Relaxed surfaces of MgLi3SbTe3Cs4 (P21/m)

Miller indices refer to the conventional cell with roughly a = 19.5 Å, b = 4.9 Å, c = 8.2 Å, beta = 90.1°. A slab's termination, or an adsorbate's site, needn't be the most stable one. Unless it was free, the lattice is the bulk crystal's, which may come from another functional.

A (001) slab (16 Cs, 12 Li, 4 Mg, 4 Sb and 12 Te atoms), relaxed in r2SCAN+rVV10:
48
Lattice="4.8583 0 0 0 19.4682 0 0 0 30.4991" pbc="T T F"
Cs 1.215 3.732 7.848
Cs 1.215 18.224 7.759
Cs 1.215 8.549 8.034
Cs 1.215 13.359 8.028
Sb 3.644 1.22 9.285
Te 3.644 15.823 9.399
Te 3.644 6.118 9.468
Te 3.644 10.969 9.516
Mg 1.215 1.199 10.851
Li 3.644 3.638 10.877
Li 1.215 6.102 10.943
Mg 3.644 18.308 10.916
Li 3.644 8.521 10.999
Li 1.215 10.965 11.016
Li 3.644 13.41 11.002
Li 1.215 15.861 10.963
Te 1.215 3.652 12.434
Te 1.215 8.516 12.506
Te 1.215 13.417 12.482
Sb 1.215 18.289 12.468
Cs 3.644 6.067 13.945
Cs 3.644 1.26 14.031
Cs 3.644 10.976 13.963
Cs 3.644 15.846 14.002
Cs 1.215 3.673 16.497
Cs 1.215 8.543 16.536
Cs 1.215 18.26 16.468
Cs 1.215 13.452 16.554
Sb 3.644 1.23 18.031
Te 3.644 6.102 18.017
Te 3.644 11.003 17.993
Te 3.644 15.867 18.065
Li 3.644 3.658 19.536
Li 1.215 6.109 19.497
Li 3.644 8.554 19.483
Li 1.215 10.998 19.5
Mg 1.215 1.211 19.583
Li 3.644 13.417 19.556
Li 1.215 15.881 19.622
Mg 3.644 18.32 19.648
Te 1.215 8.55 20.983
Te 1.215 13.401 21.031
Te 1.215 3.697 21.1
Sb 1.215 18.299 21.214
Cs 3.644 6.16 22.471
Cs 3.644 10.97 22.465
Cs 3.644 1.295 22.74
Cs 3.644 15.787 22.651

A (100) slab (8 Cs, 6 Li, 2 Mg, 2 Sb and 6 Te atoms), relaxed in r2SCAN+rVV10 with the first 12 atoms held:
24
Lattice="4.8583 0 0 0 8.2449 0 0 0 33.4497" pbc="T T F"
Sb 1.215 1.47 13.108
Cs 1.215 5.265 13.145
Mg 3.644 8.222 13.074
Li 1.215 8.235 15.528
Cs 3.644 2.861 15.581
Te 3.644 6.767 15.567
Te 1.215 1.388 17.992
Cs 1.215 5.346 17.98
Li 3.644 8.225 17.99
Cs 3.644 2.799 20.418
Te 3.644 6.756 20.398
Li 1.215 8.192 20.405
Cs 1.215 5.473 7.806
Te 1.215 1.515 8.116
Li 3.644 0.395 8.469
Sb 3.644 6.741 10.546
Mg 1.215 0.028 10.6
Cs 3.644 3.026 10.624
Cs 1.215 5.189 22.829
Te 1.215 1.394 23.022
Li 3.644 8.12 22.974
Li 1.215 7.695 25.066
Te 3.644 6.599 25.362
Cs 3.644 2.643 25.72

A (100) slab (8 Cs, 6 Li, 2 Mg, 2 Sb and 6 Te atoms), relaxed in r2SCAN+rVV10:
24
Lattice="4.8583 0 0 0 8.2449 0 0 0 33.4453" pbc="T T F"
Cs 1.215 5.605 7.59
Te 1.215 1.688 7.996
Li 3.644 0.572 8.255
Li 1.215 0.104 10.337
Te 3.644 6.853 10.27
Cs 3.644 3.045 10.549
Cs 1.215 5.408 12.832
Li 3.644 0 12.961
Te 1.215 1.446 12.964
Sb 3.644 6.722 15.44
Cs 3.644 2.934 15.454
Mg 1.215 8.212 15.512
Mg 3.644 8.198 17.933
Sb 1.215 1.443 18.005
Cs 1.215 5.231 17.991
Te 3.644 6.719 20.481
Li 1.215 8.164 20.484
Cs 3.644 2.757 20.613
Cs 1.215 5.12 22.896
Li 3.644 8.061 23.109
Te 1.215 1.312 23.175
Li 1.215 7.593 25.19
Te 3.644 6.477 25.449
Cs 3.644 2.56 25.856

A (001) slab (24 Cs, 18 Li, 6 Mg, 6 Sb and 18 Te atoms), relaxed in r2SCAN+rVV10 with the first 24 atoms held:
72
Lattice="4.8583 0 0 0 19.4682 0 0 0 38.744" pbc="T T F"
Cs 1.215 18.237 16.435
Cs 1.215 3.724 16.463
Cs 1.215 8.561 16.515
Cs 1.215 13.402 16.526
Sb 3.644 1.253 17.859
Te 3.644 6.137 17.931
Te 3.644 10.987 17.941
Te 3.644 15.818 17.941
Li 3.644 3.676 19.334
Li 1.215 6.138 19.339
Mg 1.215 1.222 19.352
Li 3.644 8.553 19.367
Li 1.215 10.983 19.377
Li 3.644 13.398 19.405
Li 1.215 15.86 19.41
Mg 3.644 18.314 19.392
Te 1.215 3.718 20.803
Te 1.215 8.549 20.803
Te 1.215 13.399 20.813
Sb 1.215 18.283 20.885
Cs 3.644 6.134 22.218
Cs 3.644 10.975 22.229
Cs 3.644 1.299 22.309
Cs 3.644 15.812 22.281
Cs 1.215 18.225 7.692
Cs 1.215 3.736 7.784
Cs 1.215 8.555 7.966
Cs 1.215 13.359 7.964
Sb 3.644 1.221 9.216
Te 3.644 15.821 9.334
Te 3.644 6.127 9.4
Te 3.644 10.969 9.456
Mg 1.215 1.202 10.782
Li 3.644 3.644 10.805
Mg 3.644 18.308 10.847
Li 1.215 6.108 10.875
Li 3.644 8.525 10.938
Li 3.644 13.408 10.942
Li 1.215 15.863 10.898
Li 1.215 10.965 10.955
Te 1.215 3.661 12.36
Te 1.215 13.415 12.425
Sb 1.215 18.292 12.401
Te 1.215 8.519 12.452
Cs 3.644 1.269 13.939
Cs 3.644 6.069 13.873
Cs 3.644 10.975 13.9
Cs 3.644 15.845 13.927
Cs 1.215 3.691 24.817
Cs 1.215 8.561 24.844
Cs 1.215 18.267 24.805
Cs 1.215 13.467 24.871
Sb 3.644 1.245 26.343
Te 3.644 6.121 26.319
Te 3.644 11.017 26.292
Te 3.644 15.875 26.384
Li 3.644 3.673 27.846
Li 1.215 6.128 27.802
Li 3.644 8.571 27.789
Li 1.215 11.011 27.806
Mg 1.215 1.228 27.897
Li 3.644 13.428 27.869
Li 1.215 15.892 27.939
Mg 3.644 18.334 27.962
Te 1.215 8.567 29.288
Te 1.215 13.409 29.344
Te 1.215 3.715 29.41
Sb 1.215 18.316 29.528
Cs 3.644 6.177 30.78
Cs 3.644 10.981 30.778
Cs 3.644 15.8 30.96
Cs 3.644 1.311 31.052
